Relaxed surfaces of NdNiCuSi2 (I-4m2)

Miller indices refer to the conventional cell with roughly a = 4.1 Å, c = 9.8 Å. A slab's termination, or an adsorbate's site, needn't be the most stable one. Unless it was free, the lattice is the bulk crystal's, which may come from another functional.

A (103) slab (3 Cu, 3 Nd, 3 Ni and 6 Si atoms), relaxed in RPBE with the first 8 atoms held:
15
Lattice="4.0988 0 0 -2.0494 7.8839 0 0 0 21.9343" pbc="T T F"
Ni 2.049 1.453 6.897
Si -0.001 7.024 6.886
Nd 2.049 4.764 7.186
Si -0.001 2.415 7.391
Cu -0.001 0.002 7.713
Ni 0 6.232 9.076
Si 0 3.861 9.396
Nd 2.049 1.491 9.717
Si 2.049 6.984 10.011
Cu 2.049 4.635 10.279
Ni 0.001 2.979 11.738
Si 0.001 0.575 11.978
Nd 0 6.093 12.223
Si 2.05 3.848 12.521
Cu 2.05 1.51 12.633

A (103) slab (3 Cu, 3 Nd, 3 Ni and 6 Si atoms), relaxed in RPBE with the first 8 atoms held:
15
Lattice="4.0988 0 0 -2.0494 7.8839 0 0 0 21.9343" pbc="T T F"
Cu 2.05 1.528 6.789
Si 2.05 3.864 6.853
Nd 0 6.114 7.181
Si 0.001 0.599 7.443
Ni 0.001 3.007 7.684
Cu 2.049 4.634 9.076
Si 2.049 7.004 9.396
Nd 2.049 1.491 9.717
Si 0.001 3.861 9.99
Ni 0 6.204 10.246
Cu -0.001 0.043 11.724
Si -0.001 2.447 12.03
Nd 2.049 4.785 12.203
Ni 2.049 1.477 12.521
Si -0.001 7.036 12.453

A (103) slab with H added as an adsorbate (6 Cu, 1 H, 6 Nd, 6 Ni and 12 Si atoms), relaxed in RPBE with the first 16 atoms held:
31
Lattice="2.0494 7.8839 0 -8.1977 0 0 0 0 21.9343" pbc="T T F"
Cu -6.148 1.528 6.789
Cu -2.049 1.528 6.789
Si -6.147 3.864 6.853
Si -2.049 3.864 6.853
Nd -4.099 6.114 7.181
Nd 0 6.114 7.181
Si -4.098 0.599 7.443
Si 0.001 0.599 7.443
Ni -4.098 3.007 7.684
Ni 0.001 3.007 7.684
Cu -6.148 4.634 9.076
Cu -2.049 4.634 9.076
Si -6.148 7.004 9.396
Si -2.049 7.004 9.396
Nd -6.148 1.491 9.717
Nd -2.049 1.491 9.717
Si -4.099 3.86 9.987
Si 0.001 3.854 9.996
Ni -4.098 6.205 10.264
Ni 0 6.189 10.251
Cu -8.196 0 11.736
Cu -4.11 0.009 11.738
Si -4.104 2.419 12.013
Si -0.002 2.399 12.011
Nd -6.159 4.745 12.227
Nd -2.044 4.743 12.224
Si -0.006 7.022 12.411
Ni -6.149 1.446 12.526
Ni -2.055 1.449 12.548
Si -4.104 6.998 12.478
H -0.004 5.796 13.475

A (103) slab with H added as an adsorbate (6 Cu, 1 H, 6 Nd, 6 Ni and 12 Si atoms), relaxed in RPBE with the first 16 atoms held:
31
Lattice="2.0494 7.8839 0 -8.1977 0 0 0 0 21.9343" pbc="T T F"
Ni -6.149 1.453 6.897
Ni -2.05 1.453 6.897
Si -4.1 7.024 6.886
Si -0.001 7.024 6.886
Nd -6.148 4.764 7.186
Nd -2.049 4.764 7.186
Si -4.1 2.415 7.391
Si -0.001 2.415 7.391
Cu -4.1 0.002 7.713
Cu -0.001 0.002 7.713
Ni -4.099 6.232 9.076
Ni 0 6.232 9.076
Si -4.099 3.861 9.396
Si 0 3.861 9.396
Nd -6.148 1.491 9.717
Nd -2.049 1.491 9.717
Si -6.148 6.989 10.009
Si -2.05 6.989 10.019
Cu -6.148 4.64 10.286
Cu -2.05 4.647 10.287
Ni -4.1 3.019 11.761
Ni 0.007 3.012 11.762
Si -4.099 0.615 11.973
Si 0.005 0.597 11.971
Nd -4.093 6.133 12.25
Nd -0.004 6.123 12.249
Si -2.046 3.833 12.49
Si -6.144 3.897 12.544
Cu -6.148 1.55 12.635
Cu -2.045 1.513 12.674
H -2.048 5.157 13.44

A (103) slab with N added as an adsorbate (6 Cu, 1 N, 6 Nd, 6 Ni and 12 Si atoms), relaxed in RPBE with the first 16 atoms held:
31
Lattice="2.0494 7.8839 0 -8.1977 0 0 0 0 21.9343" pbc="T T F"
Cu -6.148 1.528 6.789
Cu -2.049 1.528 6.789
Si -6.147 3.864 6.853
Si -2.049 3.864 6.853
Nd -4.099 6.114 7.181
Nd 0 6.114 7.181
Si -4.098 0.599 7.443
Si 0.001 0.599 7.443
Ni -4.098 3.007 7.684
Ni 0.001 3.007 7.684
Cu -6.148 4.634 9.076
Cu -2.049 4.634 9.076
Si -6.148 7.004 9.396
Si -2.049 7.004 9.396
Nd -6.148 1.491 9.717
Nd -2.049 1.491 9.717
Si -4.103 3.862 10.017
Si 0.002 3.853 9.99
Ni -0.002 6.242 10.247
Ni -4.095 6.191 10.259
Cu -6.144 7.845 11.654
Cu -2.058 7.88 11.669
Si 0.015 2.326 11.945
Si -4.125 2.386 12.044
Nd -6.272 4.715 12.384
Nd -1.926 4.696 12.395
Ni -2.056 1.449 12.541
Si -4.099 6.967 12.455
Si -0.002 7.059 12.521
Ni -6.153 1.39 12.565
N -0.013 5.625 13.428

A (103) slab with N added as an adsorbate (6 Cu, 1 N, 6 Nd, 6 Ni and 12 Si atoms), relaxed in RPBE with the first 16 atoms held:
31
Lattice="2.0494 7.8839 0 -8.1977 0 0 0 0 21.9343" pbc="T T F"
Ni -6.149 1.453 6.897
Ni -2.05 1.453 6.897
Si -4.1 7.024 6.886
Si -0.001 7.024 6.886
Nd -6.148 4.764 7.186
Nd -2.049 4.764 7.186
Si -4.1 2.415 7.391
Si -0.001 2.415 7.391
Cu -4.1 0.002 7.713
Cu -0.001 0.002 7.713
Ni -4.099 6.232 9.076
Ni 0 6.232 9.076
Si -4.099 3.861 9.396
Si 0 3.861 9.396
Nd -6.148 1.491 9.717
Nd -2.049 1.491 9.717
Si -6.149 6.985 10.007
Si -2.047 6.988 10.031
Cu -6.148 4.604 10.289
Cu -2.051 4.647 10.306
Ni -4.097 3.016 11.698
Ni -0.004 3.047 11.684
Si -0.01 0.68 11.888
Si -4.082 0.618 12.01
Nd -4.209 6.144 12.414
Nd 0.111 6.139 12.41
Si -2.05 3.895 12.547
Si -6.151 3.814 12.588
Cu -6.15 1.5 12.657
Cu -2.041 1.57 12.654
N -6.14 5.278 13.457
